Relaxed surfaces of CsSb2Zr4Ga2 (Cmmm)

Miller indices refer to the conventional cell with roughly a = 3.9 Å, b = 30.0 Å, c = 3.9 Å. A slab's termination, or an adsorbate's site, needn't be the most stable one. Unless it was free, the lattice is the bulk crystal's, which may come from another functional.

A (010) slab (2 Cs, 4 Ga, 4 Sb and 8 Zr atoms), relaxed in r2SCAN:
18
Lattice="5.4947 0 0 0.0319 5.4946 0 0 0 31.3239" pbc="T T F"
Cs 0.034 5.493 8.415
Sb 0.017 2.748 11.074
Sb 2.779 5.493 11.074
Zr 2.765 2.746 12.097
Zr 5.494 0.001 12.151
Zr 2.749 0.001 14.136
Zr 5.509 2.746 14.136
Ga 2.76 2.75 14.853
Ga 0.035 5.491 14.876
Ga 4.126 1.377 16.448
Ga 1.401 4.118 16.471
Zr 1.38 1.372 17.188
Zr 4.146 4.122 17.188
Zr 4.13 1.373 19.173
Zr 1.396 4.122 19.227
Sb 1.382 1.375 20.25
Sb 4.144 4.12 20.25
Cs 4.127 1.375 22.909

A (010) slab with Cs beyond the crystal's formula (2 Cs, 2 Ga, 2 Sb and 4 Zr atoms), relaxed in r2SCAN:
10
Lattice="3.874 0 0 0 3.8966 0 0 0 31.3239" pbc="T T F"
Cs 0 0 8.345
Sb 1.937 1.948 11.036
Zr 0 0 12.146
Zr 1.937 1.948 14.113
Ga 0 0 14.874
Ga 1.937 0 16.449
Zr 0 1.948 17.211
Zr 1.937 0 19.178
Sb 0 1.948 20.288
Cs 1.937 0 22.979

A (010) slab with Cs4Sb2 beyond the crystal's formula (6 Cs, 4 Ga, 6 Sb and 8 Zr atoms), relaxed in r2SCAN:
24
Lattice="5.4947 0 0 0.0319 5.4946 0 0 0 37.0797" pbc="T T F"
Cs 1.382 1.374 6.936
Sb 4.145 4.121 8.346
Cs 4.129 1.373 11.017
Cs 1.398 4.121 11.017
Sb 1.383 1.373 13.939
Sb 4.144 4.122 13.978
Zr 4.13 1.375 15.002
Zr 1.397 4.12 15.002
Zr 1.383 1.372 17.014
Zr 4.143 4.123 17.027
Ga 4.131 1.376 17.74
Ga 1.395 4.119 17.74
Ga 0.002 0.002 19.339
Ga 2.761 2.745 19.339
Zr 5.509 2.749 20.066
Zr 2.781 5.493 20.053
Zr 0.001 0.001 22.077
Zr 2.762 2.746 22.077
Sb 5.51 2.748 23.14
Sb 2.78 5.494 23.101
Cs 0 0 26.063
Cs 2.763 2.748 26.063
Sb 2.748 0 28.734
Cs 0.016 2.747 30.144
